Relaxed crystal structures

CaCO3·6H2O (C2/c), relaxed in r2SCAN+D3:
{"group": "C2/c", "cell": {"a": 8.622, "b": 8.23, "c": 10.834, "beta": 110.29}, "sites": [["Ca", "4e", 0, 0.148, 0.25], ["H", "8f", 0.077, 0.1901, 0.0009], ["H", "8f", 0.1269, 0.3989, 0.6498], ["H", "8f", 0.1281, 0.4923, 0.3336], ["H", "8f", 0.1568, 0.3379, 0.0943], ["H", "8f", 0.1866, 0.4083, 0.5268], ["H", "8f", 0.2162, 0.1168, 0.6424], ["C", "4e", 0, 0.8046, 0.25], ["O", "4e", 0, 0.6487, 0.25], ["O", "8f", 0.0254, 0.1153, 0.6566], ["O", "8f", 0.1239, 0.2241, 0.0935], ["O", "8f", 0.1721, 0.3839, 0.3634], ["O", "8f", 0.2106, 0.4456, 0.6178]]}

CaSO4·2H2O (C2/c), relaxed in r2SCAN+D3:
{"group": "I2/c", "cell": {"a": 5.65, "b": 15.025, "c": 6.407, "beta": 118.11}, "sites": [["Ca", "4e", 0.5, 0.0818, 0.25], ["S", "4e", 0, 0.0772, 0.75], ["O", "8f", 0.9665, 0.133, 0.5469], ["O", "8f", 0.7566, 0.0215, 0.664], ["O", "8f", 0.3903, 0.1836, 0.4683], ["H", "8f", 0.2558, 0.1633, 0.5121], ["H", "8f", 0.4099, 0.2472, 0.4987]]}

CaCl2·6H2O (P321), relaxed in r2SCAN+D3:
{"group": "P321", "cell": {"a": 7.799, "c": 3.853}, "sites": [["Ca", "1a", 0, 0, 0], ["Cl", "2d", "1/3", "2/3", 0.4305], ["O", "3e", 0.3124, 0, 0], ["O", "3f", 0.7866, 0, 0.5], ["H", "6g", 0.437, 0.0997, 0.8981], ["H", "6g", 0.7672, 0.1136, 0.4744]]}

CaF2·6H2O (P321), relaxed in r2SCAN+D3:
{"group": "P321", "cell": {"a": 6.926, "c": 3.79}, "sites": [["Ca", "1a", 0, 0, 0], ["F", "2d", "1/3", "2/3", 0.3788], ["O", "3e", 0.3513, 0, 0], ["O", "3f", 0.7563, 0, 0.5], ["H", "6g", 0.4875, 0.111, 0.8845], ["H", "6g", 0.7361, 0.1299, 0.4883]]}

CaF2·6H2O (R-3), relaxed in r2SCAN+D3:
{"group": "R-3", "cell": {"a": 7.664, "c": 9.429}, "sites": [["Ca", "3a", 0, 0, 0], ["F", "6c", 0, 0, 0.2428], ["O", "18f", 0.1141, 0.3541, 0.0759], ["H", "18f", 0.1924, 0.4622, 0.0069], ["H", "18f", 0.3087, 0.3872, 0.1944]]}

Ca(ClO4)2·4H2O (Fddd), relaxed in r2SCAN+D3:
{"group": "Fddd", "origin": 1, "cell": {"a": 5.597, "b": 12.918, "c": 27.518}, "sites": [["Ca", "8a", 0, 0, 0], ["Cl", "16g", 0, 0, 0.1961], ["O", "32h", 0.2369, 0.1593, 0.0237], ["O", "32h", 0.4614, 0.2428, 0.0844], ["O", "32h", 0.7648, 0.0567, 0.0652], ["H", "32h", 0.6801, 0.1219, 0.0652], ["H", "32h", 0.7754, 0.0352, 0.0988]]}

(H3O)2Ca(SO4)2 (P-1), relaxed in r2SCAN+D3:
{"group": "P-1", "cell": {"a": 5.795, "b": 5.444, "c": 8.068, "alpha": 97.11, "beta": 90.67, "gamma": 121.57}, "sites": [["Ca", "1a", 0, 0, 0], ["S", "2i", 0.7017, 0.3881, 0.2218], ["O", "2i", 0.685, 0.3657, 0.4066], ["O", "2i", 0.4292, 0.2106, 0.1355], ["O", "2i", 0.8868, 0.2994, 0.1595], ["O", "2i", 0.8172, 0.7023, 0.2097], ["O", "2i", 0.7563, 0.9642, 0.4751], ["H", "2i", 0.7463, 0.136, 0.4479], ["H", "2i", 0.7858, 0.8626, 0.3704], ["H", "2i", 0.5859, 0.8202, 0.5267]]}

Ca(ClO4)2·4H2O (P-1), relaxed in r2SCAN+D3:
{"group": "P-1", "cell": {"a": 5.395, "b": 7.852, "c": 11.331, "alpha": 99.76, "beta": 90.73, "gamma": 90.05}, "sites": [["Ca", "2i", -0.008, 0.2325, 0.2534], ["Cl", "2i", 0.148, 0.2042, 0.9307], ["Cl", "2i", 0.2671, 0.3477, 0.5647], ["O", "2i", 0.1536, 0.155, 0.0481], ["O", "2i", 0.2044, 1.0558, 0.8415], ["O", "2i", 0.3239, 0.3392, 0.9254], ["O", "2i", -0.103, 0.264, 0.9074], ["O", "2i", 0.2524, 0.3339, 0.436], ["O", "2i", 0.2387, 0.5258, 0.6195], ["O", "2i", 0.5098, 0.2874, 0.5969], ["O", "2i", 0.0771, 0.2423, 0.6055], ["O", "2i", 0.6731, 0.3105, 0.1379], ["O", "2i", 0.2376, 0.4779, 0.2233], ["O", "2i", 0.7446, 0.1015, 0.39], ["O", "2i", 0.2803, 0.0174, 0.2771], ["H", "2i", 0.6822, 0.298, 0.0519], ["H", "2i", 0.5267, 0.38, 0.1613], ["H", "2i", 0.2974, 0.5551, 0.2942], ["H", "2i", 0.174, 0.5547, 0.1709], ["H", "2i", 0.7067, 0.1624, 0.4697], ["H", "2i", 0.8146, 0.9901, 0.3989], ["H", "2i", 0.291, 0.9164, 0.2155], ["H", "2i", 0.4467, 1.04, 0.3106]]}

CaF2·3H2O (P1), relaxed in r2SCAN+D3:
{"group": "P1", "cell": {"a": 3.861, "b": 3.864, "c": 8.817, "alpha": 102.06, "beta": 83.32, "gamma": 120.35}, "sites": [["Ca", "1a", 0, 0, 0], ["F", "1a", 0.3336, 0.7255, 0.0883], ["F", "1a", 0.6649, 0.3057, 0.9111], ["O", "1a", 0.055, 0.2702, 0.2932], ["O", "1a", 0.5098, 0.2849, 0.4996], ["O", "1a", 0.9436, 0.9318, 0.7088], ["H", "1a", 0.1915, 0.5254, 0.2519], ["H", "1a", 0.2436, 0.2897, 0.3659], ["H", "1a", 0.7104, 0.2581, 0.4242], ["H", "1a", 0.6653, 0.5395, 0.5735], ["H", "1a", 0.8312, 0.1129, 0.7441], ["H", "1a", 0.1698, 0.0621, 0.6381]]}

CaF2·6H2O (C2), relaxed in r2SCAN+D3:
{"group": "C2", "cell": {"a": 6.802, "b": 3.932, "c": 14.239, "beta": 104.77}, "sites": [["Ca", "2a", 0, 0, 0], ["F", "4c", 0.3591, 0.0214, 0.0536], ["O", "4c", 0.0622, 0.1115, 0.1793], ["O", "4c", 0.4046, 0.2899, 0.3055], ["O", "4c", 0.7187, 0.024, 0.4353], ["H", "4c", 0.9912, 0.3243, 0.1552], ["H", "4c", 0.1961, 0.1704, 0.2222], ["H", "4c", 0.4681, 0.4223, 0.2618], ["H", "4c", 0.5138, 0.1602, 0.35], ["H", "4c", 0.8027, 0.9588, 0.391], ["H", "4c", 0.7238, 0.8308, 0.4802]]}

CaF2·4H2O (C2), relaxed in r2SCAN+D3:
{"group": "C2", "cell": {"a": 6.747, "b": 3.861, "c": 10.366, "beta": 90.09}, "sites": [["Ca", "2a", 0, 0, 0], ["F", "4c", 0.3304, 0.0158, 0.0727], ["O", "4c", 0.9688, 0.1037, 0.2418], ["O", "4c", 0.2462, 0.275, 0.41], ["H", "4c", 0.9014, 0.3106, 0.2086], ["H", "4c", 0.0727, 0.1847, 0.3023], ["H", "4c", 0.337, 0.3893, 0.3478], ["H", "4c", 0.2207, 0.4524, 0.476]]}

CaF2·5H2O (P1), relaxed in r2SCAN+D3:
{"group": "P1", "cell": {"a": 3.92, "b": 3.88, "c": 12.308, "alpha": 84.53, "beta": 86.3, "gamma": 120.24}, "sites": [["Ca", "1a", 0, 0, 0], ["F", "1a", 0.6343, 0.3049, 0.0619], ["F", "1a", 0.3696, 0.6973, 0.9387], ["O", "1a", 0.8418, 0.9563, 0.2057], ["O", "1a", 0.324, 0.3291, 0.3511], ["O", "1a", 0.7549, 0.2508, 0.4983], ["O", "1a", 0.6853, 0.6677, 0.6493], ["O", "1a", 0.163, 0.0437, 0.794], ["H", "1a", 0.7386, 0.1284, 0.1794], ["H", "1a", 0.0411, 0.0992, 0.2548], ["H", "1a", 0.5205, 0.5777, 0.3009], ["H", "1a", 0.4742, 0.2642, 0.4022], ["H", "1a", 0.9893, 0.3081, 0.4476], ["H", "1a", 0.6885, 0.0125, 0.5514], ["H", "1a", 0.7576, 0.5373, 0.5947], ["H", "1a", 0.4732, 0.4395, 0.7028], ["H", "1a", 0.9833, 0.885, 0.742], ["H", "1a", 0.2847, 0.8922, 0.8228]]}

CaF2·4H2O (P1), relaxed in r2SCAN+D3:
{"group": "P1", "cell": {"a": 3.881, "b": 3.861, "c": 10.589, "alpha": 99.74, "beta": 85.52, "gamma": 120}, "sites": [["Ca", "1a", 0, 0, 0], ["F", "1a", 0.6613, 0.3702, 0.0723], ["F", "1a", 0.3353, 0.6282, 0.9269], ["O", "1a", 0.9393, 0.1796, 0.2418], ["O", "1a", 0.487, 0.7208, 0.4127], ["O", "1a", 0.4933, 0.3054, 0.5887], ["O", "1a", 0.0522, 0.8215, 0.7594], ["H", "1a", 0.797, 0.2944, 0.2076], ["H", "1a", 0.1376, 0.3982, 0.3036], ["H", "1a", 0.6749, 0.8763, 0.3482], ["H", "1a", 0.477, 0.9311, 0.4779], ["H", "1a", 0.4979, 0.4647, 0.5244], ["H", "1a", 0.721, 0.4895, 0.6471], ["H", "1a", 0.2123, 1.0228, 0.703], ["H", "1a", 0.2184, 0.7241, 0.7878]]}

CaF2·5H2O (P1), relaxed in r2SCAN:
{"group": "P1", "cell": {"a": 3.949, "b": 3.912, "c": 12.38, "alpha": 84.12, "beta": 86.85, "gamma": 120.53}, "sites": [["Ca", "1a", 0, 0, 0], ["F", "1a", 0.636, 0.305, 0.0609], ["F", "1a", 0.3679, 0.6974, 0.9397], ["O", "1a", 0.8418, 0.9565, 0.2048], ["O", "1a", 0.3207, 0.3325, 0.3514], ["O", "1a", 0.754, 0.2509, 0.4986], ["O", "1a", 0.6862, 0.6653, 0.6492], ["O", "1a", 0.1621, 0.043, 0.7948], ["H", "1a", 0.7401, 0.1273, 0.1776], ["H", "1a", 0.039, 0.0997, 0.254], ["H", "1a", 0.517, 0.5783, 0.3012], ["H", "1a", 0.4702, 0.2666, 0.4022], ["H", "1a", 0.986, 0.3098, 0.4482], ["H", "1a", 0.689, 0.013, 0.5509], ["H", "1a", 0.7567, 0.5358, 0.5953], ["H", "1a", 0.4749, 0.4389, 0.7023], ["H", "1a", 0.9837, 0.8848, 0.7431], ["H", "1a", 0.282, 0.8922, 0.8244]]}

CaF2·5H2O (C2), relaxed in r2SCAN+D3:
{"group": "C2", "cell": {"a": 6.791, "b": 3.939, "c": 24.432, "beta": 100.77}, "sites": [["Ca", "4c", 0.2109, 0, 0.0636], ["F", "4c", 0.8545, -0.0061, 0.0324], ["F", "4c", 0.56, -0.0136, 0.0941], ["O", "4c", 0.2438, 0.8931, 0.1671], ["O", "4c", 0.0653, 0.214, 0.2397], ["O", "4c", 0.125, 0.7141, 0.3139], ["O", "4c", 0.4269, 0.9588, 0.3884], ["O", "4c", 0.726, 0.7057, 0.4629], ["H", "4c", 0.1574, 0.7001, 0.1531], ["H", "4c", 0.1752, 0.0283, 0.1919], ["H", "4c", 0.9389, 0.2786, 0.2145], ["H", "4c", 0.1047, 0.4064, 0.2652], ["H", "4c", 0.0869, 0.9077, 0.2885], ["H", "4c", 0.2481, 0.7828, 0.3398], ["H", "4c", 0.4968, 0.0821, 0.3624], ["H", "4c", 0.5314, 0.8354, 0.4144], ["H", "4c", 0.8138, 0.6368, 0.4369], ["H", "4c", 0.7253, 0.5138, 0.4889]]}

CaF2·5H2O (P1), relaxed in r2SCAN+D3:
{"group": "P1", "cell": {"a": 5.456, "b": 5.278, "c": 5.466, "alpha": 86.14, "beta": 91.53, "gamma": 87.46}, "sites": [["Ca", "1a", 0, 0, 0], ["F", "1a", 0.2475, 0.2365, 0.2221], ["F", "1a", 0.9083, 0.7182, 0.7232], ["O", "1a", 0.1944, 0.2899, 0.6887], ["O", "1a", 0.3414, 0.7106, 0.0647], ["O", "1a", 0.7258, 0.1883, 0.3021], ["O", "1a", 0.8164, 0.6827, 0.2567], ["O", "1a", 0.6837, 0.2849, 0.7862], ["H", "1a", 0.204, 0.2652, 0.5112], ["H", "1a", 0.1198, 0.4616, 0.699], ["H", "1a", 0.2978, 0.538, 0.1194], ["H", "1a", 0.5023, 0.7298, 0.1421], ["H", "1a", 0.5486, 0.1949, 0.2598], ["H", "1a", 0.7323, 0.186, 0.4817], ["H", "1a", 0.8397, 0.7145, 0.4316], ["H", "1a", 0.81, 0.4969, 0.2546], ["H", "1a", 0.7365, 0.4612, 0.7734], ["H", "1a", 0.503, 0.2949, 0.7777]]}
